Relaxed structures: amorphous SiO2/HfO2 with an oxide layer of 75% La and 25% Gd

Each slab has the added oxide between SiO2 below and HfO2 above. Learned potentials melted, quenched and relaxed it. DFT then relaxed only its middle, for up to 12 steps.

A slab (Gd2Hf24La6O108Si24), relaxed in r2SCAN:
164
Lattice="10.5 0 0 0 10.5 0 0 0 29" pbc="T T F"
O 1.267 0.123 5.01
O 0.49 7.967 5.115
O 6.557 0.323 5.205
O 2.345 2.781 5.182
O 3.813 0.568 5.322
O 9.202 10.196 5.251
O 9.549 5.747 5.503
Si 2.338 1.19 5.64
O 5.148 8.707 5.611
Si 0.176 9.542 5.583
O 1.743 5.409 5.668
O 7.135 4.186 5.829
O 4.388 4.452 5.896
Si 0.481 6.482 5.901
O 7.004 6.656 5.924
Si 5.132 10.328 5.868
Si 2.765 4.144 6.038
Si 7.849 10.387 6.136
Si 8.097 5.47 6.204
Si 6.256 7.944 6.543
Si 5.749 4.013 6.719
O 7.51 8.94 6.807
O 1.971 1.234 7.223
O 0.181 9.492 7.197
O 5.652 2.505 7.273
O 7.8 0.941 7.397
O 5.297 0.058 7.493
O 0.517 6.892 7.475
O 2.685 3.723 7.608
O 8.501 5.274 7.779
O 5.387 7.601 7.873
Si 6.307 1.23 8.045
O 5.978 4.854 8.11
Si 0.326 8.301 8.265
Si 2.272 2.344 8.353
Si 7.319 5.198 8.962
O 1.776 8.258 9.136
O 3.584 2.102 9.247
O 0.928 2.234 9.234
O 9.729 8.479 9.437
Si 5.601 7.617 9.469
O 6.072 1.333 9.655
O 6.832 6.57 9.755
O 7.709 4.104 10.038
O 6.039 9.093 10.046
O 4.15 7.214 10.106
Si 4.558 1.644 10.435
Si 2.607 7.702 10.432
Si 0.807 2.526 10.82
Si 9.838 9.333 10.832
O 1.254 4.066 10.896
O 8.403 10.173 10.876
O 0.694 10.194 10.96
O 3.832 0.347 11.073
O 1.859 6.485 11.197
Si 6.875 9.629 11.334
La 7.753 2.387 11.421
O 9.91 2.248 11.495
O 5.032 2.799 11.457
O 2.679 8.81 11.601
Si 2.267 10.445 11.648
O 1.936 1.698 11.67
Si 1.464 5.172 12.033
O 9.732 8.326 12.131
O 7.063 8.225 12.155
O 6.41 0.311 12.345
O 0.005 5.331 12.786
La 5.114 4.49 13.036
O 2.65 4.659 13.043
Si 8.407 8.093 13.044
O 8.015 4.057 13.238
O 2.218 10.476 13.332
Si 9.135 5.138 13.66
O 8.319 6.6 13.676
La 2.445 2.243 13.999
O 8.272 9.191 14.215
O 4.694 2.678 14.366
La 6.055 0.573 14.766
Gd 2.975 9.155 14.808
O 5.173 8.922 14.874
O 5.282 5.456 15.128
O 9.688 5.08 15.206
O 1.039 8.069 15.334
O 0.502 1.436 15.542
Gd 9.86 9.843 15.575
La 6.416 7.247 15.771
O 3.408 0.508 15.864
O 1.683 3.817 15.869
O 8.07 0.671 16.155
Hf 0.189 6.487 16.193
O 9.056 7.671 16.341
Si 0.796 2.644 16.567
La 3.932 4.386 16.828
O 4.71 2.264 17.592
O 10.062 3.079 17.552
O 1.835 6.402 17.643
O 4.683 6.562 17.614
O 1.824 2.127 17.78
Hf 3.395 0.696 17.913
O 7.323 6.054 17.938
O 4.487 9.413 17.866
O 9.717 9.659 17.861
O 9.841 5.959 18.008
O 7.194 9.389 18.013
O 1.976 9.497 17.99
Hf 8.297 0.713 18.139
O 7.427 2.634 18.108
Hf 8.53 4.342 18.423
Hf 3.266 7.844 18.378
Hf 8.604 7.843 18.363
O 4.827 4.352 19.143
O 9.924 1.023 19.418
Hf 5.774 2.553 19.356
Hf 5.834 6.079 19.421
Hf 0.602 9.738 19.439
Hf 0.719 2.615 19.513
Hf 0.768 5.996 19.498
Hf 5.787 9.533 19.497
O 4.671 0.782 19.588
O 10.084 7.884 19.657
O 9.905 4.247 19.832
O 4.679 7.779 19.84
O 7.157 0.727 19.869
O 1.938 0.83 19.936
O 1.926 4.326 19.861
O 7.242 7.751 19.936
O 7.207 4.391 19.954
O 2.029 7.678 19.962
O 0.796 2.551 21.571
O 6.042 2.557 21.576
O 0.787 6.055 21.575
O 6.039 6.051 21.561
O 0.789 9.545 21.576
O 6.042 9.546 21.569
O 3.32 2.549 21.77
O 8.568 2.553 21.764
O 3.313 6.051 21.763
O 8.566 6.053 21.773
O 3.317 9.549 21.764
O 8.568 9.554 21.777
Hf 2.204 0.799 22.055
Hf 7.455 0.803 22.06
Hf 2.203 4.3 22.054
Hf 7.452 4.303 22.055
Hf 2.199 7.8 22.058
Hf 7.454 7.802 22.055
Hf 4.79 6.05 23.146
Hf 4.788 2.55 23.159
Hf 10.039 2.553 23.153
Hf 10.037 6.052 23.162
Hf 4.788 9.547 23.152
Hf 10.04 9.552 23.163
O 0.833 0.802 23.526
O 6.081 0.8 23.527
O 0.832 4.304 23.526
O 6.082 4.307 23.527
O 0.831 7.803 23.536
O 6.081 7.797 23.522
O 3.642 0.798 23.583
O 8.893 0.809 23.588
O 3.641 4.302 23.58
O 8.89 4.301 23.583
O 3.641 7.8 23.579
O 8.89 7.803 23.588

A slab (Gd2Hf24La6O108Si24), relaxed in r2SCAN:
164
Lattice="10.5 0 0 0 10.5 0 0 0 30" pbc="T T F"
O 7.506 3.908 5.423
O 5.923 6.235 5.613
O 10.264 2.8 5.701
Si 8.931 3.667 6.209
Si 6.281 4.722 6.184
O 3.517 6.931 6.242
O 1.143 0.468 6.331
O 2.437 2.69 6.337
O 4.933 3.802 6.256
O 5.306 8.948 6.255
O 4.754 1.205 6.548
O 9.44 5.187 6.519
Si 5.055 7.336 6.479
Si 0.943 2.064 6.616
O 1.452 8.335 6.737
Si 3.985 2.627 6.885
O 1.377 5.684 7.062
Si 2.263 7.018 7.245
Si 4.836 10.209 7.213
Si 1.723 9.815 7.316
O 8.547 2.899 7.592
O 3.308 9.922 7.641
O 6.855 5.044 7.674
Si 10.419 5.594 7.74
O 5.298 7.05 8.066
O 0.447 2.175 8.186
O 3.798 2.827 8.49
O 10.167 6.987 8.517
O 5.816 10.239 8.519
Si 6.586 6.3 8.658
O 7.691 7.498 8.723
O 1.031 9.946 8.737
Si 9.658 3 8.771
O 2.628 7.058 8.825
O 10.247 4.505 8.923
Si 9.056 7.458 9.597
Si 5.64 0.083 10.12
Si 3.869 2.634 10.071
O 9.286 2.318 10.165
O 6.221 5.81 10.157
O 9.571 8.907 10.179
Si 0.599 9.501 10.22
O 4.409 1.149 10.328
Si 2.346 6.805 10.408
O 6.921 0.97 10.697
O 2.396 2.876 10.651
O 4.683 3.846 10.823
O 1.542 5.402 10.806
O 8.933 6.432 10.802
O 1.541 8.238 10.832
O 3.834 6.554 11.043
O 5.478 9.272 11
O 0.512 0.396 11.105
Si 5.034 5.421 11.179
Si 10.163 1.764 11.415
Si 1.78 3.977 11.668
O 0.424 3.067 12.028
Si 7.226 1.388 12.227
O 8.945 1.26 12.456
O 5.413 5.378 12.743
O 6.561 2.701 12.832
La 9.585 6.636 12.854
O 2.668 4.318 13.001
O 3.182 9.77 12.994
O 1.497 6.665 13.12
La 5.498 8.551 13.123
O 6.937 0.118 13.214
O 3.847 1.838 13.215
O 10.48 9.053 13.396
Hf 4.813 3.503 13.565
O 7.927 8.15 13.607
Hf 1.865 8.423 13.828
Hf 8.744 9.87 13.768
Si 3.516 0.494 14.046
O 10.341 4.817 14.136
O 3.734 7.799 14.463
Hf 1.804 5.325 14.81
O 4.798 0.039 14.948
O 2.148 0.554 14.967
O 5.182 3.121 15.424
O 2.195 3.408 15.445
Si 9.655 4.288 15.53
O 1.344 7.371 15.506
O 9.814 2.649 15.634
O 8.385 10.177 15.684
O 8.223 4.926 15.807
O 3.639 5.636 15.784
O 5.873 7.267 15.791
Si 4.27 7.151 15.851
Hf 1.129 1.907 16.107
La 6.407 1.218 16.216
O 0.321 4.929 16.527
O 0.259 10.483 16.775
Gd 7.54 6.683 17.047
Si 9.238 10.01 17.094
O 3.701 7.949 17.155
Gd 1.342 8.519 17.371
O 9.305 8.423 17.5
La 4.141 3.893 17.556
O 1.46 2.621 17.952
O 6.457 2.641 18.04
O 5.664 0.076 18.184
O 8.558 0.481 18.156
O 6.069 5.269 18.285
O 2.65 10.087 18.257
O 2.256 5.25 18.388
Hf 0.369 4.405 18.538
O 9.05 5.48 18.508
Hf 4.326 9.226 18.709
O 9.538 2.945 19.131
Hf 7.668 3.917 19.055
O 6.896 7.654 19.129
O 4.201 2.414 19.439
O 0.97 7.632 19.359
La 2.214 1.248 19.797
Hf 5.774 1.295 19.884
O 4.026 7.59 19.853
Hf 5.68 6.326 20.027
La 9.175 7.495 20.011
Hf 8.986 1.115 20.065
Hf 2.355 6.313 20.06
O 0.184 0.077 20.448
O 7.383 2.473 20.417
O 4.22 10.378 20.444
O 0.646 5.101 20.454
O 4.022 5.145 20.514
O 7.35 5.232 20.567
O 7.478 10.387 20.556
O 2.211 6.391 22.147
O 5.708 6.395 22.146
O 2.212 1.143 22.163
O 5.713 1.147 22.163
O 9.213 1.142 22.164
O 9.215 6.391 22.15
O 2.212 3.861 22.348
O 9.216 3.861 22.346
O 5.713 3.866 22.35
O 2.211 9.116 22.355
O 5.713 9.12 22.358
O 9.211 9.116 22.354
Hf 0.464 4.978 22.629
Hf 3.962 4.977 22.629
Hf 7.465 4.978 22.627
Hf 0.462 10.23 22.646
Hf 3.962 10.23 22.645
Hf 7.463 10.231 22.648
Hf 2.212 2.393 23.745
Hf 5.714 2.395 23.745
Hf 9.214 2.396 23.745
Hf 2.211 7.637 23.736
Hf 5.711 7.638 23.736
Hf 9.212 7.639 23.738
O 0.465 1.096 24.122
O 3.963 1.096 24.121
O 7.463 1.098 24.122
O 0.465 6.342 24.106
O 3.96 6.34 24.104
O 7.46 6.343 24.1
O 0.462 3.54 24.164
O 3.961 3.539 24.162
O 7.466 3.54 24.16
O 0.46 8.783 24.168
O 3.96 8.782 24.166
O 7.463 8.784 24.169

A slab (Gd2Hf24La6O108Si24), relaxed in r2SCAN:
164
Lattice="10.5 0 0 0 10.5 0 0 0 29" pbc="T T F"
O 0.204 5.249 5.012
O 2.096 7.242 5.145
O 9.776 2.42 5.267
O 7.091 1.838 5.412
O 10 7.893 5.367
O 7.37 8.236 5.35
O 4.869 7.239 5.481
O 8.949 10.359 5.476
Si 0.604 6.722 5.632
Si 10.411 3.842 5.849
Si 8.625 1.405 5.898
Si 8.78 8.806 5.949
O 4.255 3.054 6.017
Si 3.409 7.758 5.99
O 3.461 9.398 6.014
Si 6.324 7.329 6.203
Si 5.748 2.313 6.3
O 1.421 3.504 6.432
O 7.015 5.874 6.392
O 5.224 0.851 6.821
O 9.135 4.276 6.761
Si 2.862 2.906 6.938
Si 3.783 0.12 7.045
O 2.651 1.291 7.008
O 6.499 3.457 7.172
Si 7.624 4.631 7.216
O 0.657 6.54 7.25
O 8.755 1.414 7.542
O 3.221 7.095 7.468
O 8.639 8.682 7.597
O 6.136 8.044 7.666
Si 1.826 6.92 8.291
O 3.176 3.6 8.397
O 3.758 9.966 8.506
Si 7.291 8.768 8.556
O 7.843 4.937 8.779
O 7.026 10.352 8.804
Si 7.963 1.154 8.936
O 1.629 8.38 9.02
O 7.081 2.429 9.439
O 1.921 5.7 9.381
Si 2.656 9.528 9.646
Si 2.582 4.258 9.732
O 7.578 7.958 9.898
Si 7.515 3.918 10
O 1.822 0.403 10.091
O 9.05 0.985 10.132
O 1.569 3.12 10.308
O 6.257 4.503 10.789
O 8.843 3.554 10.915
O 3.685 4.442 10.879
O 3.371 8.931 10.929
Si 1.662 1.687 11.061
Si 9.18 2.027 11.389
Si 7.641 7.74 11.515
Si 5.028 4.528 11.805
O 0.224 1.669 11.871
O 7.82 6.216 12.021
O 9.065 8.344 12.11
O 6.345 8.485 12.13
O 2.803 1.71 12.236
O 8.32 1.576 12.659
O 4.646 5.772 12.811
La 4.298 8.207 12.794
O 5.128 3.285 12.852
La 9.929 10.034 13.298
Gd 9.382 6.422 13.513
O 1.881 10.092 13.579
Si 2.828 0.867 13.66
O 0.749 4.876 13.96
La 6.482 1.765 14.075
O 4.318 0.453 14.195
La 3.304 4.279 14.267
O 0.111 8.047 14.335
O 7.691 10.007 14.365
O 2.205 1.945 14.782
O 7.916 3.911 14.862
O 7.753 7.292 14.945
O 5.445 8.49 14.94
Si 7.038 8.748 15.131
Si 0.518 4.881 15.549
O 4.971 3.202 15.658
La 6.492 5.528 15.933
O 4.299 5.797 15.901
O 10.365 10.22 15.854
O 10.094 6.121 15.998
O 2.546 7.993 16.035
Si 8.668 3.245 16.136
O 10.343 3.378 16.064
O 8.291 1.681 16.214
Hf 0.54 8.111 16.237
O 1.916 4.917 16.339
Hf 1.138 1.251 16.378
Gd 4.272 9.659 16.405
O 7.141 9.268 16.72
Hf 8.708 10.377 17.223
O 2.286 10.403 17.302
O 8.223 4.173 17.397
Hf 3.182 6.524 17.378
Hf 4.285 2.928 17.488
O 5.235 1.071 17.606
O 2.328 2.333 17.621
O 4.694 7.946 17.76
O 9.764 8.722 17.92
O 1.232 7.031 17.985
O 10.464 1.147 18.061
O 5.792 4.314 18.217
O 3.261 4.587 18.409
La 0.837 4.362 18.92
O 8.059 0.636 18.982
Hf 2.395 0.796 19.223
Hf 7.805 4.488 19.349
O 9.22 6.011 19.334
Hf 10.494 7.557 19.52
Hf 5.801 0.981 19.57
O 4.13 2.298 19.571
O 3.982 10.061 19.585
O 9.282 3.181 19.714
O 3.888 6.566 19.701
Hf 4.89 8.303 19.724
Hf 4.686 4.763 19.847
Hf 9.754 1.328 19.879
O 1.262 2.309 20.134
O 6.468 5.9 20.146
O 1.125 9.883 20.072
O 6.667 2.766 20.175
O 6.421 9.567 20.164
O 1.248 6.184 20.253
O 0.01 0.908 21.777
O 5.259 0.907 21.778
O 0.01 4.407 21.775
O 5.259 4.408 21.78
O 0.009 7.913 21.776
O 5.259 7.906 21.776
O 2.538 0.912 21.971
O 7.788 0.905 21.977
O 2.538 4.41 21.973
O 7.786 4.404 21.973
O 2.537 7.913 21.969
O 7.787 7.909 21.975
Hf 1.424 2.661 22.26
Hf 6.672 2.654 22.263
Hf 1.423 6.162 22.257
Hf 6.673 6.156 22.262
Hf 1.421 9.662 22.258
Hf 6.673 9.657 22.263
Hf 4.007 0.908 23.363
Hf 9.261 0.906 23.365
Hf 4.009 4.409 23.365
Hf 9.26 4.406 23.36
Hf 4.007 7.91 23.36
Hf 9.26 7.909 23.363
O 0.055 2.66 23.733
O 5.304 2.657 23.737
O 0.056 6.161 23.73
O 5.306 6.161 23.736
O 0.051 9.662 23.732
O 5.298 9.657 23.73
O 2.862 2.661 23.789
O 8.113 2.657 23.79
O 2.863 6.162 23.784
O 8.115 6.156 23.785
O 2.857 9.661 23.788
O 8.108 9.658 23.796

A slab (Gd2Hf24La6O108Si24), relaxed in r2SCAN:
164
Lattice="10.5 0 0 0 10.5 0 0 0 29" pbc="T T F"
O 7.592 0.254 5.072
O 5.003 0.852 5.063
O 8.409 8.034 5.077
O 2.281 0.068 5.349
O 10.147 10.115 5.298
O 7.334 5.437 5.449
O 4.732 4.597 5.512
O 6.743 2.852 5.618
Si 8.635 9.6 5.6
Si 6.46 1.243 5.732
O 3.147 2.494 5.816
O 2.041 4.934 5.786
Si 3.574 0.929 5.861
O 9.927 5.965 5.883
Si 8.407 6.592 5.908
Si 6.264 4.363 6.067
Si 3.355 4.049 6.201
Si 0.918 10.482 6.247
Si 0.693 5.272 6.654
O 0.814 1.424 6.969
O 8.428 9.501 7.209
O 3.861 0.274 7.336
O 6.341 0.931 7.325
O 0.218 3.897 7.318
O 7.872 6.981 7.4
O 5.873 8.886 7.516
O 0.94 9.397 7.451
O 6.105 4.55 7.699
O 3.555 4.084 7.826
O 1.153 6.205 7.881
Si 7.405 8.448 7.904
Si 5.293 10.36 7.977
Si 0.314 2.493 8.059
O 9.287 2.164 8.453
Si 4.897 4.13 8.74
Si 0.527 9.319 8.999
O 10.16 7.986 9.136
O 9.606 5.431 9.159
Si 0.264 6.482 9.189
O 1.086 2.573 9.502
O 5.535 2.804 9.483
O 5.14 0.168 9.567
O 7.451 8.471 9.556
O 10.079 10.478 9.627
Si 9.042 1.213 9.742
O 1.936 9.174 9.813
O 7.485 0.979 9.917
O 4.371 5.024 9.959
Si 5.954 1.41 10.235
O 1.382 6.652 10.436
O 6.394 6.32 10.525
Gd 8.424 4.489 10.606
O 3.918 7.502 10.67
Si 2.367 7.957 10.807
O 9.442 2.167 11.001
Si 4.831 6.187 10.961
Si 7.396 7.594 10.969
Si 0.534 2.79 11.083
O 8.789 6.829 11.296
O 0.126 4.309 11.416
O 5.84 1.612 11.817
O 1.309 1.839 12.102
O 6.74 8.15 12.327
O 1.927 8.35 12.295
O 4.653 5.752 12.518
O 7.708 4.539 12.586
La 0.131 6.652 12.628
Si 5.609 1.925 13.406
La 1.333 10.466 13.434
O 4.639 3.233 13.476
O 2.463 4.693 13.607
O 9.996 8.761 13.626
Si 4.1 4.739 13.699
O 4.898 0.601 14.037
O 10.335 4.628 14.087
O 6.984 2.284 14.242
Hf 8.368 3.987 14.292
La 6.41 7.408 14.528
Si 1.303 4.858 14.763
O 1.259 6.477 15.008
Si 9.301 9.279 15.002
O 4.596 5.391 15.097
O 7.693 9.335 15.104
O 9.895 0.287 15.249
O 2.523 9.044 15.202
O 2.397 1.095 15.331
O 7.765 5.515 15.323
Hf 4.003 10.478 15.697
O 9.234 2.866 15.786
O 1.595 4.101 16.121
Gd 7.696 1.208 16.211
O 9.871 8.257 16.177
O 5.012 8.684 16.288
Hf 1.432 7.931 16.353
O 5.321 1.181 16.739
La 0.712 1.837 16.71
La 3.872 4.858 17.356
La 9.144 4.902 17.456
O 2.821 7.127 17.696
O 0.961 9.489 17.695
O 7.771 2.858 17.824
O 2.796 2.806 17.99
O 8.171 7.051 18.024
O 3.472 10.242 18.015
O 8.443 10.159 17.971
O 0.356 6.752 18.096
Hf 4.484 8.34 18.175
Hf 9.639 8.492 18.341
Hf 4.399 1.632 18.484
O 5.333 6.483 18.496
O 5.231 3.495 18.745
O 0.19 3.848 18.707
O 0.767 1.272 19.151
O 5.993 8.817 19.35
Hf 1.816 10.15 19.483
O 5.936 1.187 19.627
Hf 1.654 3.072 19.636
Hf 7.03 3.054 19.577
Hf 1.746 6.884 19.57
Hf 6.991 6.892 19.555
Hf 7.387 10.318 19.668
O 2.618 5.028 19.897
O 7.827 4.985 19.879
O 0.534 8.549 19.939
O 3.148 8.375 19.977
O 3.12 1.376 20.142
O 8.388 8.483 20.121
O 8.358 1.519 20.195
O 1.869 3.218 21.725
O 7.117 3.221 21.736
O 1.866 6.722 21.729
O 7.113 6.724 21.741
O 1.864 10.213 21.725
O 7.112 10.217 21.738
O 4.398 3.217 21.926
O 9.645 3.219 21.93
O 4.396 6.717 21.923
O 9.642 6.719 21.93
O 4.393 10.215 21.931
O 9.641 10.214 21.934
Hf 3.284 1.466 22.208
Hf 8.532 1.466 22.219
Hf 3.282 4.966 22.207
Hf 8.53 4.967 22.222
Hf 3.279 8.465 22.21
Hf 8.526 8.467 22.224
Hf 0.622 3.215 23.313
Hf 5.867 3.215 23.319
Hf 0.617 6.715 23.315
Hf 5.862 6.716 23.323
Hf 0.621 10.213 23.314
Hf 5.866 10.215 23.323
O 1.915 1.463 23.678
O 4.72 1.467 23.742
O 7.162 1.468 23.691
O 9.975 1.467 23.742
O 1.915 4.962 23.682
O 4.719 4.969 23.739
O 7.162 4.964 23.697
O 9.974 4.969 23.744
O 1.915 8.468 23.689
O 4.719 8.463 23.742
O 7.162 8.471 23.702
O 9.973 8.463 23.746

A slab (Gd2Hf24La6O108Si24), relaxed in r2SCAN:
164
Lattice="10.5 0 0 0 10.5 0 0 0 29" pbc="T T F"
O 1.678 7.81 5.03
O 2.26 10.498 5.263
O 1.025 2.388 5.473
O 1.518 5.007 5.528
O 9.948 6.637 5.495
O 4.038 8.484 5.682
O 7.526 5.428 5.801
Si 1.042 6.544 5.812
Si 2.509 8.99 5.788
Si 2.102 1.363 6.138
O 3.497 2.172 6.128
O 5.747 3.474 6.203
Si 0.705 3.779 6.247
O 9.637 4.157 6.221
O 5.216 6.1 6.163
O 5.687 0.768 6.288
Si 9.001 5.64 6.35
Si 6.244 4.941 6.649
Si 4.978 2.168 6.742
Si 4.938 7.596 6.691
O 6.199 8.6 6.963
O 2.074 9.091 7.341
O 1.365 6.654 7.411
Si 6.011 10.142 7.429
O 1.629 1.094 7.687
O 0.963 3.523 7.85
O 8.922 6.267 7.841
O 7.383 0.137 8.097
O 9.574 1.588 8.146
O 4.189 7.248 8.059
O 6.573 4.87 8.256
Si 1.471 7.997 8.336
O 4.911 2.234 8.386
Si 0.591 2.062 8.49
O 4.709 10.22 8.455
O 10.448 8.305 8.763
Si 8.236 1.189 8.965
Si 6.004 3.397 9.048
Si 9.17 7.274 9.102
O 7.371 2.552 9.252
Si 3.922 7.492 9.623
O 7.826 8.015 9.592
O 2.302 7.576 9.684
Si 4.559 10.373 10.043
O 1.004 1.982 10.087
O 5.187 3.838 10.348
O 9.597 6.309 10.326
O 8.718 0.565 10.376
O 3.298 0.768 10.365
O 4.743 6.338 10.361
O 4.532 8.765 10.429
O 5.857 0.4 10.835
Si 1.917 1.062 11.159
Si 4.628 5.001 11.343
O 1.314 10.077 11.378
La 0.717 5.489 11.465
La 6.746 7.5 11.46
O 3.107 4.971 11.817
Si 8.987 0.378 11.959
O 9.581 9.408 12.327
Si 6.015 0.808 12.424
O 5.837 5.347 12.382
O 9.934 1.584 12.493
O 2.352 1.837 12.525
O 8.957 4.135 12.453
O 1.012 7.515 12.528
Si 0.717 9.127 12.609
O 7.584 0.483 12.746
O 5.753 2.333 12.686
O 0.819 3.707 13.225
Si 9.803 3.022 13.276
O 4.319 7.73 13.28
O 5.109 10.281 13.279
Gd 6.982 3.806 13.553
O 6.871 8.326 13.623
Si 2.089 2.77 13.854
Si 5.289 8.792 13.945
O 1.192 9.791 13.963
La 2.757 6.237 14.325
O 3.266 3.703 14.452
O 8.996 2.809 14.659
O 1.309 2.117 15.117
O 6.569 3.012 15.539
O 0.9 5.279 15.602
O 5.3 8.92 15.563
Gd 7.84 8.671 15.653
O 9.982 8.286 15.763
O 2.458 7.972 15.948
O 4.519 6.069 15.978
La 1.311 10.098 16.16
O 7.76 0.184 16.477
Hf 8.085 2.083 16.491
La 4.68 3.692 16.623
Hf 10.15 6.515 16.667
Hf 1.135 3.482 16.815
O 8.079 6.773 16.829
Hf 4.168 7.768 16.875
O 2.787 1.95 17.234
O 10.038 1.947 17.188
O 9.933 4.572 17.475
O 2.674 4.629 17.582
O 6.633 4.765 17.988
O 5.85 8.172 18.122
O 3.207 9.821 18.068
O 6.969 2.112 18.229
O 10.494 10.06 18.257
Hf 7.094 6.69 18.621
O 10.386 6.914 18.57
O 3.493 7.054 18.698
La 6.829 10.228 18.942
O 1.021 3.157 18.982
Hf 3.252 1.465 19.066
Hf 10.262 1.504 19.163
O 4.377 3.191 19.198
Hf 10.254 4.794 19.442
Hf 3.369 5.072 19.413
O 8.168 8.238 19.369
O 8.943 3.097 19.64
Hf 6.989 3.707 19.561
Hf 10.112 8.737 19.622
Hf 3.257 8.757 19.712
O 4.765 0.349 19.936
O 8.315 5.531 19.939
O 8.782 0.377 20.025
O 1.591 0.82 19.998
O 5.264 5.699 20.011
O 1.552 5.534 20.091
O 1.493 8.384 20.122
O 3.294 4.4 21.624
O 6.796 4.4 21.625
O 10.296 4.401 21.627
O 3.296 9.65 21.613
O 6.793 9.652 21.613
O 10.296 9.655 21.611
O 3.295 1.676 21.807
O 6.795 1.677 21.811
O 10.295 1.681 21.809
O 3.296 6.924 21.818
O 6.796 6.924 21.817
O 10.296 6.927 21.807
Hf 1.544 0.561 22.095
Hf 5.044 0.56 22.093
Hf 8.545 0.563 22.094
Hf 1.545 5.809 22.108
Hf 5.045 5.81 22.109
Hf 8.546 5.809 22.109
Hf 3.295 3.142 23.203
Hf 6.795 3.142 23.205
Hf 10.296 3.143 23.207
Hf 3.296 8.398 23.2
Hf 6.797 8.399 23.199
Hf 10.296 8.397 23.194
O 1.545 1.993 23.625
O 5.044 1.993 23.623
O 8.545 1.993 23.627
O 1.546 4.436 23.58
O 5.044 4.435 23.578
O 8.544 4.435 23.581
O 1.541 7.248 23.629
O 5.046 7.248 23.632
O 8.549 7.249 23.629
O 1.544 9.688 23.565
O 5.043 9.689 23.567
O 8.542 9.688 23.563

A slab (Gd2Hf24La6O108Si24), relaxed in r2SCAN:
164
Lattice="10.5 0 0 0 10.5 0 0 0 29" pbc="T T F"
O 0.426 2.668 5.04
O 5.72 2.302 5.105
O 3.056 2.138 5.162
O 8.345 2.953 5.193
O 6.562 4.777 5.671
Si 6.883 3.196 5.8
Si 9.728 3.36 5.901
Si 4.426 1.811 5.953
Si 1.737 2.535 5.996
O 10.031 4.957 6.026
O 4.343 6.039 5.995
O 3.531 8.483 6.073
O 1.696 6.511 6.174
O 4.562 0.267 6.33
Si 3.181 6.99 6.575
Si 5.746 5.693 6.72
O 1.871 3.975 6.764
Si 0.891 5.282 6.866
O 1.403 1.349 7.072
O 6.633 6.939 7.208
Si 4.098 9.515 7.196
O 4.299 2.592 7.376
O 6.863 2.815 7.395
O 9.836 2.84 7.455
O 9.449 0.381 7.93
Si 0.095 1.511 8.028
O 5.412 4.876 8.081
O 5.341 8.984 8.085
Si 5.512 3.273 8.195
O 3.284 7.019 8.21
O 7.892 8.933 8.257
O 2.936 9.624 8.348
O 0.522 5.616 8.404
Si 6.588 8.017 8.412
Si 8.483 10.19 9.073
Si 2.787 8.264 9.204
O 0.671 1.591 9.547
O 1.244 7.928 9.512
O 7.364 0.756 9.554
O 5.49 2.697 9.668
Si 0.413 6.539 9.704
O 6.42 7.117 9.726
O 9.369 6.976 9.957
Si 6.245 1.498 10.456
O 3.593 8.669 10.544
O 9.057 9.536 10.482
O 5.1 0.406 10.824
Si 1.318 1.57 11.037
O 0.923 5.879 11.097
Si 9.095 8.046 11.163
O 2.296 2.858 11.259
Si 6.446 6.62 11.254
O 2.358 0.319 11.362
Si 3.832 10.045 11.401
O 6.965 2.33 11.648
O 6.586 5.026 11.606
O 5.038 7.086 11.867
O 7.673 7.563 11.861
O 0.058 1.534 12.054
O 3.259 5.08 12.183
O 10.318 7.941 12.237
Si 3.162 3.497 12.48
Si 6.338 3.603 12.467
Si 0.916 6.721 12.519
O 4.758 3.113 12.6
Si 3.836 6.472 12.773
O 2.435 7.357 12.798
O 4.194 9.795 12.954
O 8.21 0.742 13.532
Si 9.778 1.12 13.462
O 0.468 5.884 13.789
O 2.496 3.035 13.891
O 6.942 3.779 13.938
O 0.13 10.328 13.974
La 6.51 9.663 14.135
O 4.543 6.314 14.198
La 2.374 0.052 14.369
O 9.978 2.37 14.495
O 8.047 8.014 14.721
Gd 0.465 4.243 15.207
La 7.112 5.985 15.253
Gd 9.943 8.863 15.535
O 1.754 8.777 15.55
O 5.805 0.909 15.846
La 7.857 2.208 15.782
La 4.027 2.987 15.795
O 5.363 8.736 15.885
La 3.393 7.256 15.977
O 8.976 4.75 16.08
O 2.326 4.861 16.224
O 8.781 0.092 16.308
O 5.502 4.663 16.321
O 2.673 1.01 16.426
Hf 5.609 10.033 17.491
O 7.259 6.138 17.821
O 10.341 8.732 17.781
O 0.323 3.598 17.909
O 0.34 6.124 17.86
O 3.701 8.895 17.86
O 7.29 8.897 17.939
O 7.426 3.581 17.957
O 3.864 6.177 18.028
O 0.348 0.727 18.088
O 3.789 3.627 18.054
Hf 9.093 4.995 18.165
Hf 2.263 10.442 18.16
O 7.05 0.893 18.311
Hf 5.6 4.932 18.302
Hf 2.026 4.99 18.275
Hf 8.963 10.245 18.321
O 4.286 0.805 18.522
Hf 0.257 7.599 19.401
Hf 0.327 2.27 19.454
Hf 7.469 2.39 19.545
Hf 7.258 7.591 19.459
Hf 3.824 7.654 19.51
Hf 3.739 2.379 19.578
O 9.03 6.468 19.6
O 2.094 1.247 19.696
O 2.034 6.506 19.665
O 9.1 1.229 19.756
O 5.591 6.385 19.757
O 2.003 9.026 19.834
O 5.601 3.456 19.905
O 2.044 3.725 19.948
O 9.088 3.746 19.912
O 5.516 8.938 19.905
O 9.013 8.967 19.979
O 7.308 2.55 21.604
O 0.298 2.552 21.603
O 3.8 2.552 21.6
O 0.297 7.803 21.593
O 3.799 7.804 21.593
O 7.303 7.799 21.595
O 0.296 5.077 21.795
O 3.797 5.076 21.797
O 7.3 5.076 21.796
O 0.297 10.33 21.787
O 3.802 10.33 21.789
O 7.301 10.327 21.785
Hf 2.045 3.963 22.086
Hf 5.548 3.964 22.087
Hf 9.048 3.959 22.09
Hf 2.047 9.216 22.073
Hf 5.55 9.213 22.077
Hf 9.049 9.21 22.073
Hf 0.297 1.295 23.183
Hf 3.8 1.299 23.182
Hf 7.301 1.292 23.182
Hf 7.299 6.549 23.182
Hf 0.296 6.551 23.179
Hf 3.796 6.552 23.18
O 2.045 7.843 23.546
O 2.048 0.149 23.602
O 5.553 0.148 23.605
O 9.047 0.143 23.603
O 2.05 2.59 23.557
O 5.548 2.59 23.557
O 9.049 2.587 23.565
O 2.045 5.402 23.61
O 5.548 5.404 23.609
O 9.046 5.4 23.613
O 5.544 7.845 23.552
O 9.048 7.842 23.551
